Relaxed surfaces of Fe3Al (Fm-3m)

Miller indices refer to the conventional cell with roughly a = 5.8 Å. A slab's termination, or an adsorbate's site, needn't be the most stable one. Unless it was free, the lattice is the bulk crystal's, which may come from another functional.

A (110) slab (5 Al and 15 Fe atoms, net moment 38.5 μB), relaxed in r2SCAN:
20
Lattice="4.0905 0 0 0 5.7849 0 0 0 22.3211" pbc="T T F"
Fe 2.045 1.371 7.024
Al 0 2.892 7.023
Fe 2.045 4.414 7.024
Fe 0 0 7.255
Fe 0 1.466 9.125
Fe 2.045 2.892 9.091
Fe 0 4.319 9.125
Al 2.045 0 9.159
Fe 0 0 11.161
Fe 2.045 1.471 11.161
Al 0 2.892 11.161
Fe 2.045 4.314 11.161
Al 2.045 0 13.162
Fe 0 1.466 13.196
Fe 2.045 2.892 13.23
Fe 0 4.319 13.196
Fe 0 0 15.066
Fe 2.045 1.371 15.297
Al 0 2.892 15.298
Fe 2.045 4.414 15.297

A (100) slab (4 Al and 12 Fe atoms, net moment 31.1 μB), relaxed in r2SCAN with the first 8 atoms held:
16
Lattice="4.0905 0 0 0 4.0905 0 0 0 24.2635" pbc="T T F"
Fe 2.045 0 9.962
Fe 0 2.045 9.962
Fe 0 0 11.409
Al 2.045 2.045 11.409
Fe 2.045 0 12.855
Fe 0 2.045 12.855
Al 0 0 14.301
Fe 2.045 2.045 14.301
Fe 2.045 0 7.026
Fe 0 2.045 7.026
Al 0 0 8.542
Fe 2.045 2.045 8.524
Fe 2.045 0 15.762
Fe 0 2.045 15.762
Fe 0 0 17.047
Al 2.045 2.045 17.13

A (311) slab (12 Al and 36 Fe atoms, net moment 93 μB), relaxed in r2SCAN:
48
Lattice="7.085 0 0 2.3617 7.8328 0 0 0 24.6052" pbc="T T F"
Al 2.611 3.508 7.141
Fe 3.563 7.44 7.313
Fe 7.354 4.229 7.709
Fe 3.47 1.095 8.105
Fe 4.768 4.948 8.062
Fe 1.195 1.851 8.343
Fe 2.374 5.614 8.43
Al 5.867 2.361 8.613
Al 7.117 6.56 8.659
Fe 3.653 3.175 9.318
Fe 4.729 7.105 9.254
Fe 7.044 0.024 9.629
Fe 1.306 3.874 9.816
Fe 6.005 4.607 10.041
Fe 4.689 0.732 10.144
Al 2.322 1.443 10.549
Al 3.628 5.295 10.643
Fe 7.035 2.133 10.908
Fe 8.282 6.068 10.938
Fe 4.77 2.868 11.489
Fe 5.908 6.741 11.458
Fe 3.492 7.483 11.784
Fe 2.408 3.541 11.946
Al 5.878 0.367 12.317
Al 7.111 4.262 12.288
Fe 3.496 1.088 12.659
Fe 4.774 4.978 12.821
Fe 1.134 1.76 13.116
Fe 2.358 5.721 13.147
Fe 5.954 2.495 13.697
Fe 7.069 6.393 13.668
Al 4.638 7.166 13.962
Al 3.582 3.185 14.056
Fe 1.215 3.897 14.462
Fe 6.984 0.022 14.564
Fe 4.598 0.754 14.789
Fe 5.945 4.605 14.976
Fe 2.251 1.454 15.287
Fe 3.537 5.356 15.351
Al 8.234 5.902 15.946
Al 7.122 2.267 15.992
Fe 5.892 6.847 16.175
Fe 4.709 2.777 16.263
Fe 2.434 3.533 16.5
Fe 3.498 7.513 16.544
Fe 5.635 0.399 16.897
Fe 4.703 5.022 17.292
Al 3.294 1.12 17.464

A (210) slab (16 Al and 48 Fe atoms, net moment 123.3 μB), relaxed in r2SCAN:
64
Lattice="5.7849 0 0 0 12.9354 0 0 0 24.4883" pbc="T T F"
Al 2.892 0.077 7.204
Fe 0 0.028 7.283
Fe 1.425 11.024 7.675
Fe 4.36 11.024 7.675
Fe 1.423 4.66 7.928
Fe 4.361 4.66 7.928
Al 2.892 8.973 8.107
Fe 0 9.095 8.323
Al 0 2.621 8.435
Fe 2.892 2.677 8.604
Fe 1.414 6.987 8.778
Fe 4.371 6.987 8.778
Fe 1.433 0.68 9.065
Fe 4.352 0.68 9.065
Fe 2.892 11.642 9.638
Al 0 11.636 9.665
Fe 0 5.192 9.84
Al 2.892 5.222 9.881
Fe 1.469 9.665 10.107
Fe 4.316 9.665 10.107
Fe 1.437 3.25 10.481
Fe 4.348 3.25 10.481
Al 0 7.747 10.74
Fe 2.892 7.75 10.746
Fe 0 1.269 11.002
Al 2.892 1.257 11.002
Fe 1.453 12.228 11.592
Fe 4.332 12.228 11.592
Fe 1.438 5.953 11.763
Fe 4.347 5.953 11.763
Fe 0 10.244 12.082
Al 2.892 10.228 12.077
Al 0 4.001 12.412
Fe 2.892 3.985 12.406
Fe 1.454 8.276 12.725
Fe 4.331 8.276 12.725
Fe 1.439 2.001 12.897
Fe 4.345 2.001 12.897
Al 0 0.037 13.487
Fe 2.892 0.025 13.487
Fe 0 6.479 13.742
Al 2.892 6.482 13.748
Fe 1.455 10.979 14.007
Fe 4.33 10.979 14.007
Fe 1.424 4.564 14.381
Fe 4.361 4.564 14.381
Al 0 9.007 14.607
Fe 2.892 9.037 14.649
Fe 0 2.587 14.85
Al 2.892 2.593 14.823
Fe 1.46 0.614 15.423
Fe 4.325 0.614 15.423
Fe 1.479 7.242 15.71
Fe 4.306 7.242 15.71
Fe 0 11.552 15.884
Al 2.892 11.608 16.053
Fe 2.892 5.134 16.166
Al 0 5.256 16.381
Fe 1.469 9.569 16.56
Fe 4.316 9.569 16.56
Fe 1.467 3.205 16.814
Fe 4.318 3.205 16.814
Fe 2.892 1.266 17.206
Al 0 1.216 17.284

A (331) slab (16 Al and 48 Fe atoms, net moment 123.9 μB), relaxed in r2SCAN:
64
Lattice="4.0905 0 0 0 17.8302 0 0 0 24.7571" pbc="T T F"
Fe 0 17.775 7.25
Fe 2.045 16.332 7.441
Fe 0 7.404 7.599
Al 2.045 5.934 7.67
Al 0 14.943 7.723
Fe 2.045 13.5 8.037
Fe 0 4.603 8.093
Fe 2.045 3.33 8.56
Fe 2.045 10.886 8.649
Fe 0 12.253 8.628
Fe 0 1.979 8.763
Al 2.045 0.558 8.874
Al 0 9.486 9.047
Fe 2.045 7.997 9.154
Fe 0 16.902 9.381
Fe 2.045 15.461 9.715
Fe 0 6.522 9.773
Fe 2.045 5.148 10.099
Fe 0 14.116 10.11
Al 2.045 12.685 10.426
Al 0 3.76 10.482
Fe 2.045 2.301 10.732
Fe 0 11.251 10.809
Fe 2.045 9.83 11.025
Fe 0 0.927 11.081
Fe 2.045 17.378 11.277
Fe 0 8.468 11.368
Al 2.045 7.094 11.625
Al 0 16.02 11.728
Fe 2.045 14.586 12.017
Fe 0 5.675 12.075
Fe 2.045 4.205 12.376
Fe 0 13.156 12.381
Fe 0 2.775 12.74
Fe 2.045 11.686 12.682
Al 2.045 1.341 13.029
Al 0 10.267 13.132
Fe 2.045 8.893 13.389
Fe 0 17.813 13.48
Fe 0 7.531 13.732
Fe 2.045 16.434 13.676
Fe 2.045 6.11 13.948
Fe 0 15.06 14.025
Al 0 4.676 14.331
Al 2.045 13.601 14.275
Fe 2.045 3.245 14.647
Fe 0 12.213 14.658
Fe 0 1.9 15.042
Fe 2.045 10.839 14.984
Fe 2.045 0.459 15.376
Fe 0 9.364 15.603
Al 2.045 7.875 15.71
Al 0 16.803 15.884
Fe 2.045 15.382 15.994
Fe 2.045 5.108 16.129
Fe 0 6.475 16.108
Fe 0 14.031 16.197
Fe 0 3.861 16.72
Fe 2.045 12.758 16.665
Al 2.045 2.418 17.035
Al 0 11.427 17.087
Fe 2.045 9.957 17.158
Fe 0 1.029 17.316
Fe 2.045 17.417 17.507
